Relaxed point defects in Hg2CdTe3 (Cmc21)

Each is one defect in a periodic cell, named by the atoms that it adds and removes. Nearby atoms may have rearranged, and its site needn't be the most stable one. Unless it was free, the lattice is the bulk crystal's, which may come from another functional.

One Te vacancy (Cd8Hg16Te23, charge +2), relaxed in r2SCAN+rVV10:
47
Lattice="0 7.9729 -7.5701 0 7.9729 7.5701 13.8068 0 0" pbc="T T T"
Te 4.689 5.329 -4.761
Te 9.198 5.307 -4.753
Te 13.71 5.346 -4.756
Te 6.939 9.233 -4.787
Te 11.495 9.234 -4.796
Hg 9.229 10.608 -3.801
Cd 6.962 6.633 -3.701
Hg 11.409 6.64 -3.667
Hg 2.303 5.998 -3.606
Cd 13.272 10.94 -3.594
Hg 5.167 10.95 -3.589
Te 4.677 2.703 -0.974
Te 9.193 2.683 -0.962
Te 13.722 2.687 -0.984
Te 9.196 10.629 -0.978
Te 6.949 14.62 -0.987
Te 11.498 14.592 -0.982
Te 11.501 6.64 -0.891
Te 2.304 6.655 -0.92
Te 6.943 6.654 -0.916
Te 4.625 10.626 -0.899
Te 13.773 10.624 -0.902
Te 2.316 14.554 -0.886
Hg 2.301 1.356 -0.679
Hg 11.431 1.274 -0.063
Cd 6.939 1.302 -0.04
Cd 0.004 5.319 -0.007
Hg 4.634 5.359 -0.026
Hg 2.293 9.326 -0.001
Cd 6.943 9.293 0.028
Hg 11.436 9.287 0.038
Hg 4.7 13.305 -0.019
Hg 9.221 13.26 0.002
Cd 13.766 13.29 -0.001
Hg 9.219 5.294 0.054
Te 0.022 5.381 2.808
Te 4.553 5.379 2.805
Te 2.305 9.332 2.824
Te 6.939 9.293 2.831
Te 11.488 9.3 2.843
Te 9.183 5.292 2.856
Hg 4.659 10.624 3.743
Cd 13.77 10.65 3.739
Cd 6.895 6.656 3.762
Hg 11.464 6.657 3.761
Hg 9.215 10.645 3.793
Hg 2.285 6.705 3.872

One Te vacancy (Cd8Hg16Te23, charge -2), relaxed in r2SCAN+rVV10:
47
Lattice="0 7.9729 -7.5701 0 7.9729 7.5701 13.8068 0 0" pbc="T T T"
Te 11.304 9.14 -4.83
Te 9.175 5.233 -4.729
Te 4.572 5.277 -4.711
Te 6.849 9.255 -4.712
Te 13.765 5.209 -4.612
Te 2.283 9.215 -4.6
Cd 13.648 10.477 -4.032
Cd 6.891 6.584 -3.731
Hg 11.443 6.517 -3.584
Hg 4.602 10.649 -3.603
Hg 9.099 10.635 -3.601
Hg 2.27 6.483 -3.529
Hg 12.626 10.03 -1.422
Te 9.238 2.636 -0.982
Te 11.62 14.362 -0.968
Te 13.762 2.614 -0.912
Te 4.573 2.698 -0.886
Te 6.923 6.596 -0.899
Te 2.416 14.64 -0.889
Te 6.971 14.619 -0.946
Te 11.574 6.886 -0.821
Te 2.206 6.958 -0.784
Te 4.49 10.45 -0.818
Te 9.424 10.415 -0.833
Hg 11.464 1.114 -0.078
Cd 6.912 1.356 0.02
Cd 0.01 5.332 -0.047
Hg 9.38 5.342 -0.03
Hg 4.433 5.447 -0.047
Cd 6.954 9.311 -0.014
Hg 4.722 13.118 -0.032
Hg 9.193 13.078 -0.032
Hg 2.278 1.371 0.138
Hg 1.432 10.746 0.087
Cd 0.185 13.264 0.143
Te 11.547 9.239 2.54
Te 2.259 9.203 2.697
Te 0.011 5.215 2.848
Te 4.604 5.275 2.841
Te 9.223 5.265 2.845
Te 6.855 9.303 2.853
Hg 9.332 10.468 3.723
Hg 2.305 6.637 3.842
Cd 6.915 6.633 3.761
Hg 11.536 6.728 3.751
Cd 13.774 10.422 3.813
Hg 4.432 10.559 3.831

One Te vacancy (Cd8Hg16Te23, charge -1, atomic moments summing to 0.6 μB), relaxed in r2SCAN+rVV10:
47
Lattice="0 7.9729 -7.5701 0 7.9729 7.5701 13.8068 0 0" pbc="T T T"
Te 9.175 5.233 -4.728
Te 13.79 5.18 -4.658
Te 4.592 5.299 -4.734
Te 11.33 9.167 -4.715
Te 6.83 9.282 -4.724
Te 2.279 9.185 -4.605
Cd 13.689 10.485 -3.962
Cd 6.906 6.612 -3.746
Hg 11.461 6.483 -3.63
Hg 4.56 10.655 -3.643
Hg 9.05 10.666 -3.609
Hg 2.283 6.446 -3.529
Hg 12.631 9.794 -1.212
Te 2.388 14.617 -0.951
Te 7.002 14.636 -0.955
Te 13.765 2.623 -0.908
Te 4.556 2.656 -0.939
Te 9.267 2.671 -0.943
Te 6.897 6.621 -0.914
Te 11.602 6.847 -0.855
Te 9.424 10.418 -0.852
Te 11.609 14.417 -0.919
Te 2.233 6.95 -0.792
Te 4.454 10.533 -0.841
Hg 4.433 5.378 -0.069
Hg 11.49 1.168 0.019
Cd 6.919 1.379 0.001
Cd 0.05 5.328 -0.023
Hg 9.312 5.392 -0.002
Cd 6.913 9.319 0.002
Hg 1.442 10.59 0.001
Hg 9.201 13.071 -0.025
Hg 4.731 13.206 -0.043
Hg 2.264 1.345 0.13
Cd 0.176 13.248 0.105
Te 11.526 9.248 2.529
Te 2.231 9.242 2.665
Te 4.617 5.286 2.818
Te 13.777 5.215 2.876
Te 9.249 5.295 2.859
Te 6.881 9.314 2.855
Hg 2.294 6.615 3.756
Cd 6.924 6.637 3.756
Hg 11.532 6.778 3.815
Cd 13.739 10.416 3.825
Hg 9.348 10.486 3.771
Hg 4.46 10.574 3.76

One Hg vacancy (Cd8Hg15Te24, charge -2), relaxed in r2SCAN+rVV10:
47
Lattice="0 7.9729 -7.5701 0 7.9729 7.5701 13.8068 0 0" pbc="T T T"
Te 2.288 9.294 -5.082
Te 0.053 5.298 -4.761
Te 4.569 5.308 -4.751
Te 6.855 9.322 -4.758
Te 11.531 9.325 -4.765
Te 9.204 5.319 -4.736
Hg 11.558 6.649 -3.831
Cd 6.871 6.655 -3.824
Hg 2.313 6.842 -3.776
Cd 0.134 10.571 -3.831
Hg 4.4 10.573 -3.808
Hg 9.192 10.599 -3.81
Te 6.863 6.634 -0.972
Te 11.536 6.629 -0.968
Te 0.031 10.639 -0.985
Te 4.599 10.634 -0.963
Te 9.208 10.628 -0.951
Te 0.286 2.518 -0.875
Te 9.196 2.627 -0.942
Te 2.31 6.633 -0.942
Te 6.862 14.617 -0.938
Te 11.546 14.638 -0.926
Te 4.33 2.464 -0.832
Te 2.283 14.937 -0.845
Cd 6.795 1.389 -0.054
Hg 11.661 1.463 -0.084
Hg 4.592 5.111 -0.065
Cd 0.011 5.175 -0.07
Cd 0.137 13.32 -0.058
Hg 4.4 13.327 -0.065
Hg 9.193 5.313 -0.034
Cd 6.895 9.293 0.007
Hg 11.536 9.303 0.01
Hg 9.211 13.332 -0.024
Hg 2.316 9.278 0.072
Te 0.034 5.292 2.797
Te 4.597 5.307 2.817
Te 9.206 5.322 2.827
Te 6.857 9.311 2.841
Te 2.301 9.287 2.879
Te 11.538 9.304 2.855
Cd 6.886 6.641 3.799
Hg 11.553 6.609 3.809
Hg 9.195 10.61 3.78
Cd 0.015 10.661 3.914
Hg 2.32 6.594 3.965
Hg 4.574 10.692 3.981

One interstitial Te atom (Cd8Hg16Te25, charge -2), loosely relaxed in r2SCAN+rVV10:
49
Lattice="0 7.9729 -7.5701 0 7.9729 7.5701 13.8068 0 0" pbc="T T T"
Te 13.609 5.347 -4.856
Te 9.024 5.073 -4.71
Te 4.598 5.493 -4.67
Te 2.181 9.335 -4.716
Te 6.925 9.418 -4.747
Te 11.315 8.532 -4.325
Hg 2.079 6.62 -3.856
Cd 13.494 10.491 -3.944
Hg 4.542 10.689 -3.932
Cd 6.975 6.788 -3.799
Hg 9.466 10.468 -3.785
Hg 11.186 6.008 -3.185
Te 0.293 2.661 -1.485
Te 4.612 10.595 -1.068
Te 13.71 10.734 -1.092
Te 11.56 14.698 -1.118
Te 9.202 2.601 -1.042
Te 2.239 6.569 -1.011
Te 7.027 6.669 -0.966
Te 4.634 2.747 -0.859
Te 9.113 10.819 -0.936
Te 6.908 14.654 -0.863
Te 2.486 14.674 -0.813
Te 11.558 6.581 -0.521
Hg 2.185 9.268 -0.35
Hg 11.375 9.358 -0.174
Cd 0.062 13.393 -0.117
Hg 11.757 1.215 0.009
Hg 2.223 1.432 0.046
Cd 6.932 1.387 0.001
Hg 4.664 5.476 -0.003
Cd 6.921 9.31 -0.037
Hg 4.709 13.128 0.102
Hg 9.35 13.495 0.094
Cd 0.134 5.038 0.186
Hg 9.174 5.125 0.209
Te 11.971 3.461 1.494
Te 2.655 9.501 2.502
Te 11.548 9.388 2.718
Te 4.498 5.404 2.839
Te 6.753 9.18 2.792
Te 9.172 5.299 3.033
Te 0.379 5.561 3.091
Cd 0.256 10.619 3.312
Hg 11.665 6.668 3.459
Hg 9.088 10.336 3.74
Cd 6.823 6.569 3.886
Hg 4.75 10.878 3.934
Hg 2.421 7.195 4

One interstitial Hg atom (Cd8Hg17Te24, charge +2), relaxed in r2SCAN+rVV10:
49
Lattice="0 7.9729 -7.5701 0 7.9729 7.5701 13.8068 0 0" pbc="T T T"
Te 9.225 5.34 -4.764
Te 4.585 5.352 -4.761
Te 13.798 5.468 -4.816
Te 2.327 9.324 -4.779
Te 11.49 9.331 -4.778
Te 6.905 9.292 -4.719
Cd 6.911 6.644 -3.813
Hg 2.309 6.696 -3.759
Hg 11.482 6.706 -3.752
Hg 4.614 10.61 -3.757
Hg 9.198 10.607 -3.756
Cd 0.009 10.371 -3.642
Te -0.001 2.668 -1.024
Te 6.907 6.661 -0.997
Te 4.587 10.623 -0.953
Te 9.225 10.622 -0.952
Te 4.615 2.638 -0.886
Te 9.204 2.645 -0.881
Te 11.547 6.647 -0.942
Te 2.276 6.657 -0.946
Te 13.804 10.584 -0.876
Te 2.309 14.618 -0.919
Te 6.905 14.627 -0.942
Te 11.508 14.608 -0.91
Hg 4.595 5.345 -0.121
Hg 9.218 5.354 -0.108
Cd 6.907 9.316 -0.077
Cd 0.014 13.251 -0.061
Hg 2.253 1.344 -0.033
Cd 6.913 1.306 0.049
Hg 11.554 1.331 -0.033
Cd 0.016 5.275 0.005
Hg 4.628 13.256 -0.02
Hg 9.176 13.254 -0.023
Hg 2.331 9.288 0.057
Hg 11.471 9.274 0.059
Te 4.71 5.252 2.726
Te 9.1 5.254 2.736
Te 13.795 5.141 2.841
Te 6.9 9.241 2.759
Te 2.425 9.367 2.897
Te 11.395 9.384 2.899
Hg 0.002 7.931 2.978
Cd 6.901 6.635 3.835
Cd 0.022 10.886 3.75
Hg 2.565 6.437 3.906
Hg 11.206 6.502 3.919
Hg 4.926 10.827 3.947
Hg 8.868 10.821 3.953

One interstitial Hg atom (Cd8Hg17Te24, charge +1, atomic moments summing to 0.7 μB), relaxed in r2SCAN+rVV10:
49
Lattice="0 7.9729 -7.5701 0 7.9729 7.5701 13.8068 0 0" pbc="T T T"
Te 4.615 5.344 -4.703
Te 9.184 5.349 -4.689
Te 13.796 5.301 -4.714
Te 2.321 9.282 -4.704
Te 6.899 9.316 -4.699
Te 11.502 9.294 -4.702
Hg 2.288 6.619 -3.759
Hg 11.507 6.641 -3.756
Cd 0.015 10.551 -3.761
Hg 4.594 10.643 -3.754
Hg 9.21 10.632 -3.769
Cd 6.893 6.685 -3.736
Te 0.005 2.607 -0.92
Te 9.203 2.642 -0.885
Te 4.618 2.652 -0.906
Te 2.323 6.61 -0.933
Te 6.902 6.629 -0.921
Te 11.493 6.615 -0.93
Te 4.655 10.645 -0.923
Te 9.152 10.663 -0.936
Te 13.8 10.654 -0.949
Te 2.309 14.609 -0.884
Te 6.905 14.623 -0.92
Te 11.502 14.598 -0.883
Hg 2.367 9.327 -0.053
Hg 2.33 1.32 0.049
Hg 11.501 1.304 0.048
Cd 0.005 5.234 0.004
Hg 9.186 5.296 0.045
Cd 6.915 9.26 0.037
Hg 11.416 9.331 -0.049
Cd 0.008 13.292 0.038
Hg 4.621 13.294 0.048
Cd 6.899 1.313 0.056
Hg 4.623 5.294 0.061
Hg 9.185 13.301 0.067
Hg 0.006 7.992 1.434
Te 4.598 5.321 2.875
Te 9.193 5.312 2.864
Te 13.792 5.279 2.911
Te 2.39 9.347 2.895
Te 6.933 9.262 2.852
Te 11.438 9.344 2.891
Cd 6.902 6.626 3.838
Cd 0.012 10.64 3.835
Hg 2.336 6.65 3.883
Hg 11.433 6.65 3.885
Hg 4.74 10.701 3.853
Hg 9.11 10.715 3.886

Hg in place of one Te atom (Cd8Hg17Te23, charge -2), relaxed in r2SCAN+rVV10:
48
Lattice="0 7.9729 -7.5701 0 7.9729 7.5701 13.8068 0 0" pbc="T T T"
Te 9.226 5.271 -4.77
Te 6.849 9.37 -4.764
Te 0.244 5.446 -4.673
Te 11.471 9.306 -4.744
Te 4.415 5.517 -4.61
Hg 11.596 6.556 -3.892
Cd 6.919 6.666 -3.911
Hg 9.139 10.642 -3.898
Hg 4.068 8.619 -3.578
Cd 13.748 10.558 -3.616
Hg 1.197 8.103 -3.483
Te 4.542 10.699 -1.191
Te 9.214 2.73 -0.985
Te 13.771 2.732 -1.014
Te 4.793 2.775 -1.037
Te 2.3 6.625 -0.967
Te 6.86 6.691 -1.021
Te 11.557 6.663 -0.987
Te 9.192 10.616 -1.01
Te 6.876 14.604 -0.991
Te 11.508 14.643 -0.956
Te 2.406 14.614 -0.865
Te 0.094 10.739 -0.785
Hg 2.413 1.411 -0.483
Cd 6.778 9.382 -0.1
Hg 11.548 9.353 -0.07
Hg 9.182 13.27 -0.056
Cd 6.986 1.281 0.023
Hg 11.488 1.367 -0.008
Hg 9.182 5.448 -0.026
Cd 0.052 5.362 0.091
Hg 2.508 9.231 0.118
Cd 0.01 13.413 0.101
Hg 4.565 5.421 0.214
Hg 4.736 13.061 0.254
Hg 2.557 2.518 2.174
Te 9.234 5.377 2.818
Te 6.906 9.251 2.755
Te 11.579 9.279 2.798
Te 0.113 5.224 2.921
Te 2.364 9.324 2.949
Te 4.634 5.009 2.978
Cd 6.825 6.588 3.743
Hg 9.224 10.556 3.743
Cd 0.012 10.742 3.701
Hg 4.734 10.831 3.658
Hg 2.527 6.636 3.836
Hg 11.606 6.604 3.772

Hg in place of one Te atom (Cd8Hg17Te23, charge -4), relaxed in r2SCAN+rVV10:
48
Lattice="0 7.9729 -7.5701 0 7.9729 7.5701 13.8068 0 0" pbc="T T T"
Hg 3.805 8.356 -6.146
Te 9.229 5.346 -4.831
Te 0.211 5.361 -4.767
Te 11.543 9.326 -4.834
Te 6.865 9.451 -4.838
Te 4.451 5.432 -4.695
Cd 6.898 6.731 -4.018
Hg 11.638 6.588 -3.928
Hg 9.193 10.615 -3.937
Hg 1.34 8.11 -3.783
Cd 0.025 10.611 -3.751
Hg 4.225 8.303 -3.087
Te 4.498 10.697 -1.24
Te 6.783 6.731 -1.098
Te 4.474 2.603 -0.957
Te 9.195 2.756 -1.027
Te 2.193 6.618 -0.96
Te 11.521 6.668 -1.032
Te 9.177 10.681 -1.03
Te 6.733 14.653 -1.011
Te 2.198 14.866 -0.96
Te 0.25 2.59 -0.911
Te 0.086 10.671 -0.909
Te 11.463 14.706 -0.932
Hg 11.61 1.548 -0.164
Cd 6.882 1.396 -0.089
Hg 9.084 5.493 -0.102
Cd 6.759 9.423 -0.133
Hg 11.52 9.364 -0.109
Hg 9.075 13.397 -0.137
Cd 13.776 5.229 0.028
Cd 0.03 13.355 -0.035
Hg 4.477 5.269 0.062
Hg 4.267 13.122 0.073
Hg 2.495 9.214 0.154
Hg 2.357 2.916 1.99
Te 6.913 9.325 2.714
Te 9.214 5.395 2.767
Te 11.581 9.37 2.77
Te 4.704 5.087 2.88
Te 13.765 5.347 2.887
Te 2.38 9.288 2.943
Cd 6.849 6.678 3.72
Hg 9.218 10.634 3.7
Hg 2.497 6.511 3.845
Hg 11.504 6.721 3.811
Cd 0.07 10.708 3.845
Hg 4.724 10.84 3.85

Hg in place of one Te atom (Cd8Hg17Te23, charge +1, atomic moments summing to 0.6 μB), loosely relaxed in r2SCAN+rVV10:
48
Lattice="0 7.9729 -7.5701 0 7.9729 7.5701 13.8068 0 0" pbc="T T T"
Te 9.191 5.276 -4.764
Te 4.652 5.39 -4.788
Te 13.779 5.438 -4.826
Te 6.879 9.298 -4.8
Te 11.526 9.281 -4.819
Hg 2.394 9.301 -4.507
Cd 6.965 6.687 -3.765
Hg 11.415 6.658 -3.75
Hg 9.213 10.641 -3.82
Cd 13.614 10.759 -3.725
Hg 2.316 6.286 -3.613
Hg 4.755 10.712 -3.601
Te 13.755 2.705 -1.065
Te 9.162 2.653 -0.971
Te 6.934 6.651 -0.951
Te 0.005 10.579 -0.957
Te 9.193 10.645 -0.988
Te 6.944 14.629 -0.981
Te 11.555 14.607 -0.985
Te 2.315 14.652 -0.97
Te 4.465 2.594 -0.921
Te 2.341 6.674 -0.88
Te 11.501 6.657 -0.948
Te 4.659 10.634 -0.835
Cd 6.843 1.343 -0.077
Hg 11.491 1.342 -0.116
Hg 4.685 5.232 -0.076
Cd 13.804 5.302 -0.071
Cd 0.061 13.253 -0.102
Hg 4.618 13.352 -0.083
Hg 9.227 5.277 0
Hg 2.338 9.342 0.044
Hg 11.442 9.296 0.003
Hg 9.249 13.297 -0.026
Cd 6.976 9.261 0.055
Hg 2.092 1.314 0.282
Te 0.077 5.306 2.766
Te 4.555 5.269 2.785
Te 9.206 5.322 2.824
Te 11.537 9.291 2.818
Te 2.297 9.351 2.849
Te 6.862 9.288 2.867
Cd 13.792 10.745 3.687
Cd 6.871 6.613 3.758
Hg 11.541 6.619 3.752
Hg 2.341 6.701 3.802
Hg 9.212 10.58 3.765
Hg 4.596 10.705 3.83

Hg in place of one Te atom (Cd8Hg17Te23, charge -1, atomic moments summing to 0.6 μB), relaxed in r2SCAN+rVV10:
48
Lattice="0 7.9729 -7.5701 0 7.9729 7.5701 13.8068 0 0" pbc="T T T"
Te 9.229 5.238 -4.725
Te 0.245 5.496 -4.677
Te 6.949 9.25 -4.748
Te 11.448 9.263 -4.72
Te 4.35 5.581 -4.603
Cd 6.888 6.544 -3.845
Hg 11.586 6.519 -3.834
Hg 4.204 9.264 -3.797
Hg 9.179 10.718 -3.754
Hg 1.607 8.079 -3.659
Cd 13.772 10.449 -3.654
Te 4.562 10.669 -1.087
Te 9.195 2.659 -0.951
Te 13.737 2.721 -1.037
Te 4.748 2.789 -1.019
Te 2.319 6.596 -1.023
Te 6.884 6.644 -0.979
Te 11.546 6.615 -0.956
Te 6.883 14.572 -0.972
Te 9.202 10.598 -0.929
Te 2.363 14.578 -0.9
Te 11.507 14.603 -0.941
Te 0.113 10.654 -0.836
Hg 2.377 1.372 -0.608
Cd 6.806 9.317 -0.054
Hg 11.568 9.295 -0.056
Cd 6.909 1.263 -0.002
Hg 11.495 1.318 0.01
Hg 9.195 5.351 0.004
Hg 9.189 13.267 0.007
Cd 0.069 5.35 0.09
Hg 2.493 9.162 0.116
Cd 13.802 13.335 0.094
Hg 4.563 5.462 0.243
Hg 4.689 13.17 0.245
Hg 2.366 2.833 1.934
Te 9.225 5.389 2.845
Te 6.845 9.309 2.796
Te 11.569 9.292 2.806
Te 0.079 5.188 2.924
Te 2.338 9.301 2.938
Te 4.671 5.024 2.993
Cd 0.012 10.767 3.683
Hg 4.631 10.879 3.681
Hg 2.498 6.592 3.802
Cd 6.826 6.646 3.755
Hg 11.617 6.626 3.787
Hg 9.205 10.52 3.768

Hg in place of one Te atom (Cd8Hg17Te23, charge -3, atomic moments summing to 0.6 μB), relaxed in r2SCAN+rVV10:
48
Lattice="0 7.9729 -7.5701 0 7.9729 7.5701 13.8068 0 0" pbc="T T T"
Hg 3.443 8.333 -6.463
Te 9.2 5.341 -4.77
Te 11.511 9.33 -4.789
Te 6.957 9.384 -4.79
Te 0.216 5.434 -4.708
Te 4.404 5.484 -4.678
Hg 11.605 6.587 -3.886
Cd 6.854 6.685 -3.922
Hg 4.105 9.07 -3.763
Hg 9.23 10.686 -3.834
Hg 1.329 8.154 -3.672
Cd 13.783 10.644 -3.719
Te 4.534 10.575 -1.198
Te 2.285 6.601 -1.058
Te 4.488 2.587 -0.971
Te 9.188 2.68 -0.992
Te 6.817 6.628 -1.038
Te 11.539 6.638 -0.995
Te 9.178 10.645 -0.968
Te 2.278 14.609 -0.995
Te 6.8 14.613 -0.995
Te 0.251 2.568 -0.935
Te 0.086 10.665 -0.875
Te 11.483 14.698 -0.908
Hg 11.631 1.543 -0.104
Hg 9.158 5.391 -0.063
Cd 6.795 9.302 -0.113
Hg 11.538 9.334 -0.084
Hg 9.142 13.351 -0.06
Cd 6.849 1.356 -0.047
Cd 0.041 5.235 -0.011
Hg 4.498 5.245 0.109
Hg 2.461 9.132 0.145
Hg 4.512 13.076 0.102
Cd 13.793 13.327 0.051
Hg 2.216 2.972 1.868
Te 6.909 9.314 2.734
Te 9.203 5.412 2.801
Te 11.576 9.375 2.79
Te 4.66 5.053 2.922
Te 13.774 5.37 2.872
Te 2.384 9.373 2.928
Hg 2.493 6.645 3.705
Cd 6.806 6.659 3.726
Hg 9.219 10.63 3.732
Hg 11.512 6.728 3.834
Cd 0.035 10.75 3.834
Hg 4.784 10.888 3.836

Cd in place of one Te atom (Cd9Hg16Te23, charge -2), relaxed in r2SCAN+rVV10:
48
Lattice="0 7.9729 -7.5701 0 7.9729 7.5701 13.8068 0 0" pbc="T T T"
Te 9.215 5.241 -4.787
Te 2.412 9.204 -4.779
Te 6.918 9.197 -4.797
Te 11.417 9.199 -4.799
Te 4.578 5.245 -4.744
Te 0.009 5.248 -4.548
Cd 0.014 10.411 -3.874
Cd 6.907 6.534 -3.789
Hg 4.698 10.623 -3.741
Hg 9.15 10.597 -3.724
Hg 2.324 6.582 -3.578
Hg 11.455 6.559 -3.622
Cd 13.697 8.985 -1.494
Te 4.574 2.659 -0.968
Te 9.224 2.69 -1.02
Te 6.911 6.565 -0.957
Te 4.568 10.466 -0.955
Te 6.907 14.628 -0.991
Te 13.785 2.576 -0.895
Te 9.235 10.44 -0.939
Te 2.287 14.482 -0.921
Te 11.574 14.472 -0.919
Te 2.227 6.891 -0.787
Te 11.587 6.868 -0.821
Hg 11.411 1.195 -0.058
Cd 6.919 1.358 -0.053
Hg 4.67 13.118 -0.052
Hg 9.154 13.123 -0.116
Hg 2.322 1.216 -0.036
Cd 0.009 5.268 -0.025
Hg 4.47 5.36 -0.039
Hg 9.319 5.364 0.006
Cd 6.887 9.241 -0.014
Hg 1.697 10.778 0.041
Hg 12.068 10.92 0.086
Cd 0.058 13.094 0.197
Te 2.254 9.178 2.684
Te 11.584 9.172 2.652
Te 4.597 5.286 2.818
Te 9.213 5.27 2.84
Te 6.9 9.303 2.832
Te 13.799 5.132 2.867
Cd 6.902 6.637 3.73
Hg 9.366 10.51 3.693
Hg 2.251 6.617 3.812
Hg 11.54 6.637 3.829
Cd 0.009 10.464 3.841
Hg 4.457 10.519 3.753

Cd in place of one Te atom (Cd9Hg16Te23, charge -4), loosely relaxed in r2SCAN+rVV10:
48
Lattice="0 7.9729 -7.5701 0 7.9729 7.5701 13.8068 0 0" pbc="T T T"
Te 13.793 5.223 -4.947
Te 9.215 5.325 -4.756
Te 11.524 9.287 -4.765
Te 4.544 5.364 -4.72
Te 2.253 9.305 -4.748
Te 6.902 9.25 -4.669
Cd 13.783 10.832 -3.792
Hg 11.648 6.529 -3.686
Hg 2.059 6.572 -3.67
Cd 6.896 6.571 -3.701
Hg 4.557 10.613 -3.683
Hg 9.238 10.593 -3.644
Cd 13.622 9.001 -1.568
Cd 0.384 12.139 -1.344
Te 9.148 2.56 -0.993
Te 4.668 2.56 -0.941
Te 6.916 6.521 -0.877
Te 2.323 6.917 -0.884
Te 11.486 6.972 -0.9
Te 9.335 10.429 -0.857
Te 4.538 10.485 -0.875
Te 6.924 14.532 -0.939
Te 13.728 2.716 -0.831
Te 11.772 14.393 -0.792
Te 2.131 14.468 -0.809
Cd 13.794 5.487 -0.179
Hg 4.424 5.271 -0.101
Hg 9.439 5.262 -0.052
Cd 6.923 9.26 -0.091
Hg 9.296 13.143 -0.118
Hg 4.553 13.174 -0.051
Hg 11.402 1.122 -0.028
Hg 2.272 1.28 -0.031
Cd 6.918 1.218 0.083
Hg 1.658 10.186 0.301
Hg 12.253 10.988 0.391
Te 13.729 5.48 2.658
Te 4.572 5.287 2.833
Te 11.556 9.199 2.789
Te 6.915 9.285 2.798
Te 9.18 5.255 2.861
Te 2.288 9.269 3.025
Hg 9.322 10.596 3.714
Cd 6.881 6.621 3.779
Hg 4.607 10.662 3.767
Hg 2.259 6.579 3.927
Cd 13.75 10.659 3.923
Hg 11.386 6.682 4.028

Cd in place of one Te atom (Cd9Hg16Te23, charge -1, atomic moments summing to 0.6 μB), relaxed in r2SCAN+rVV10:
48
Lattice="0 7.9729 -7.5701 0 7.9729 7.5701 13.8068 0 0" pbc="T T T"
Te 9.199 5.272 -4.782
Te 2.404 9.183 -4.789
Te 11.429 9.173 -4.789
Te 4.587 5.275 -4.738
Te 6.911 9.271 -4.731
Te 13.805 5.253 -4.599
Cd 0.016 10.398 -3.879
Cd 6.904 6.589 -3.789
Hg 4.62 10.636 -3.73
Hg 9.214 10.602 -3.714
Hg 11.453 6.522 -3.601
Hg 2.311 6.56 -3.583
Cd 13.752 8.839 -1.576
Te 4.568 2.635 -0.979
Te 9.227 2.681 -1.012
Te 6.91 6.59 -0.956
Te 2.273 14.452 -0.951
Te 11.575 14.49 -0.961
Te 6.91 14.665 -0.971
Te 13.801 2.569 -0.903
Te 4.507 10.513 -0.922
Te 9.301 10.5 -0.905
Te 11.577 6.849 -0.809
Te 2.246 6.858 -0.792
Hg 9.161 13.191 -0.098
Hg 2.314 1.183 -0.042
Hg 11.442 1.224 -0.04
Cd 6.915 1.393 0.004
Cd 0.011 5.255 -0.042
Hg 4.503 5.317 -0.033
Hg 9.296 5.344 0.011
Cd 6.888 9.255 -0.003
Hg 4.691 13.175 -0.031
Hg 1.638 10.684 0.06
Hg 12.141 10.753 0.107
Cd 0.013 13.095 0.137
Te 2.251 9.203 2.674
Te 11.568 9.22 2.68
Te 4.6 5.299 2.822
Te 9.205 5.281 2.845
Te 6.895 9.305 2.829
Te 13.802 5.114 2.851
Cd 6.901 6.646 3.749
Hg 4.471 10.554 3.737
Hg 9.318 10.557 3.702
Hg 2.237 6.596 3.775
Hg 11.556 6.612 3.764
Cd 0.018 10.494 3.844
